Relaxed structures: F-43m GaAs(110) on Fm-3m SrCl2(110)

3 cells of GaAs(110) on 2 of SrCl2(110), with [1-1-2] along [001]; the film is strained by +0.6% and +0.6% in the plane and −0.2% along its normal. The learned potential PET-MAD placed the film on the substrate, for up to three pairs of terminations. DFT then relaxed up to 6 Å on each side of the interface, with the rest of the substrate held and the rest of the film rigid, and the same atoms of each slab alone.

The interface (36 As, 32 Cl, 36 Ga and 16 Sr atoms), relaxed in r2SCAN+rVV10:
120
Lattice="0 6.9622 0 -9.846 0 0 0 0 56" pbc="T T F"
Cl -4.925 1.791 6.692
Cl -0.002 1.791 6.692
Cl -4.925 5.178 6.697
Cl -0.003 5.178 6.697
Sr -7.389 3.483 7.006
Sr -2.466 3.483 7.006
Sr -4.922 0.003 9.116
Sr 0.001 0.003 9.116
Cl -7.384 1.719 9.271
Cl -2.461 1.719 9.271
Cl -7.383 5.247 9.273
Cl -2.46 5.247 9.273
Cl -4.923 1.74 11.696
Cl 0 1.74 11.696
Sr -7.385 3.481 11.696
Sr -2.462 3.481 11.696
Cl -4.923 5.222 11.696
Cl 0 5.222 11.696
Sr -4.923 0 14.158
Sr 0 0 14.158
Cl -7.385 1.74 14.158
Cl -2.462 1.74 14.158
Cl -7.385 5.222 14.158
Cl -2.462 5.222 14.158
Cl -4.923 1.74 16.619
Cl 0 1.74 16.619
Sr -7.385 3.481 16.619
Sr -2.462 3.481 16.619
Cl -4.923 5.222 16.619
Cl 0 5.222 16.619
Sr -4.923 0 19.081
Sr 0 0 19.081
Cl -7.385 1.74 19.081
Cl -2.462 1.74 19.081
Cl -7.385 5.222 19.081
Cl -2.462 5.222 19.081
Cl -4.828 5.044 21.446
Cl -0.1 5.066 21.423
Sr -7.364 3.534 21.48
Cl -5.136 1.571 21.648
Sr -2.464 3.285 21.641
Cl -9.584 1.607 21.72
Cl -2.467 1.351 23.783
Cl -7.46 5.337 23.762
Sr -0.155 6.671 23.942
Sr -4.797 6.581 23.957
Cl -2.406 4.894 24.119
Cl -6.058 1.816 25.29
As -5.7 5.354 26.931
As -9.053 0.673 26.965
As -2.516 2.956 26.981
Ga -6.603 0.663 27.282
Ga -0.197 2.794 27.592
Ga -3.404 5.106 27.632
Ga -6.443 4.297 29.038
As -5.678 1.968 29.126
Ga -3.219 1.968 29.108
As -8.914 4.287 29.122
Ga -9.769 6.593 29.071
As -2.367 6.62 29.183
As -8.95 0.78 31.096
Ga -6.491 0.802 31.119
Ga -9.766 3.106 31.13
As -2.386 3.105 31.122
As -5.681 5.436 31.096
Ga -3.222 5.419 31.152
As -5.664 1.958 33.109
Ga -3.207 1.954 33.109
As -8.946 4.279 33.109
Ga -6.489 4.275 33.109
Ga -9.771 6.595 33.109
As -2.382 6.599 33.109
As -8.946 0.798 35.103
Ga -6.489 0.794 35.103
Ga -9.771 3.114 35.103
As -2.382 3.118 35.103
As -5.664 5.439 35.103
Ga -3.207 5.435 35.103
As -5.664 1.958 37.097
Ga -3.207 1.954 37.097
As -8.946 4.279 37.097
Ga -6.489 4.275 37.097
Ga -9.771 6.595 37.097
As -2.382 6.599 37.097
As -8.946 0.798 39.09
Ga -6.489 0.794 39.09
Ga -9.771 3.114 39.09
As -2.382 3.118 39.09
As -5.664 5.439 39.09
Ga -3.207 5.435 39.09
As -5.664 1.958 41.084
Ga -3.207 1.954 41.084
As -8.946 4.279 41.084
Ga -6.489 4.275 41.084
Ga -9.771 6.595 41.084
As -2.382 6.599 41.084
As -8.946 0.798 43.078
Ga -6.489 0.794 43.078
Ga -9.771 3.114 43.078
As -2.382 3.118 43.078
As -5.664 5.439 43.078
Ga -3.207 5.435 43.078
As -5.679 1.936 45.085
Ga -3.214 1.941 45.055
As -8.961 4.257 45.085
Ga -6.496 4.261 45.055
Ga -9.778 6.582 45.055
As -2.397 6.578 45.085
As -8.941 0.803 47.049
As -2.377 3.124 47.049
As -5.659 5.445 47.049
Ga -6.48 0.802 47.144
Ga -9.762 3.122 47.144
Ga -3.198 5.443 47.144
Ga -3.443 1.623 48.621
Ga -6.725 3.944 48.621
Ga -0.161 6.265 48.621
As -5.771 1.812 49.285
As -9.053 4.132 49.285
As -2.489 6.453 49.285

The strained slab of F-43m GaAs(110) alone (36 As and 36 Ga atoms), relaxed in r2SCAN+rVV10:
72
Lattice="0 6.9622 0 -9.846 0 0 0 0 35.84" pbc="T T F"
As -9.042 0.663 6.738
As -2.478 2.983 6.739
As -5.76 5.304 6.739
Ga -6.718 0.469 7.407
Ga -0.153 2.789 7.407
Ga -3.436 5.11 7.407
Ga -3.191 1.977 8.875
Ga -6.473 4.298 8.876
Ga -9.755 6.619 8.875
As -5.651 1.978 8.967
As -8.933 4.298 8.967
As -2.369 6.619 8.967
As -8.952 0.787 10.925
As -2.388 3.107 10.925
As -5.67 5.428 10.925
Ga -6.488 0.791 10.961
Ga -9.77 3.112 10.961
Ga -3.206 5.433 10.961
As -5.659 1.965 12.934
Ga -3.201 1.961 12.934
As -8.941 4.286 12.934
Ga -6.483 4.282 12.934
Ga -9.765 6.602 12.934
As -2.377 6.606 12.934
As -8.941 0.804 14.928
Ga -6.483 0.801 14.928
Ga -9.765 3.121 14.928
As -2.377 3.125 14.928
As -5.659 5.446 14.928
Ga -3.201 5.442 14.928
As -5.659 1.965 16.922
Ga -3.201 1.961 16.922
As -8.941 4.286 16.922
Ga -6.483 4.282 16.922
Ga -9.765 6.602 16.922
As -2.377 6.606 16.922
As -8.941 0.804 18.916
Ga -6.483 0.801 18.916
Ga -9.765 3.121 18.916
As -2.377 3.125 18.916
As -5.659 5.446 18.916
Ga -3.201 5.442 18.916
As -5.659 1.965 20.91
Ga -3.201 1.961 20.91
As -8.941 4.286 20.91
Ga -6.483 4.282 20.91
Ga -9.765 6.602 20.91
As -2.377 6.606 20.91
As -8.941 0.804 22.904
Ga -6.483 0.801 22.904
Ga -9.765 3.121 22.904
As -2.377 3.125 22.904
As -5.659 5.446 22.904
Ga -3.201 5.442 22.904
As -5.673 1.943 24.911
Ga -3.209 1.948 24.881
As -8.955 4.264 24.911
Ga -6.491 4.268 24.881
Ga -9.773 6.589 24.881
As -2.391 6.585 24.911
As -8.935 0.81 26.875
As -2.371 3.131 26.875
As -5.653 5.452 26.875
Ga -6.474 0.808 26.97
Ga -9.757 3.129 26.97
Ga -3.192 5.45 26.97
Ga -3.438 1.63 28.446
Ga -6.72 3.951 28.446
Ga -0.156 6.271 28.446
As -5.766 1.819 29.111
As -9.047 4.139 29.111
As -2.484 6.46 29.111
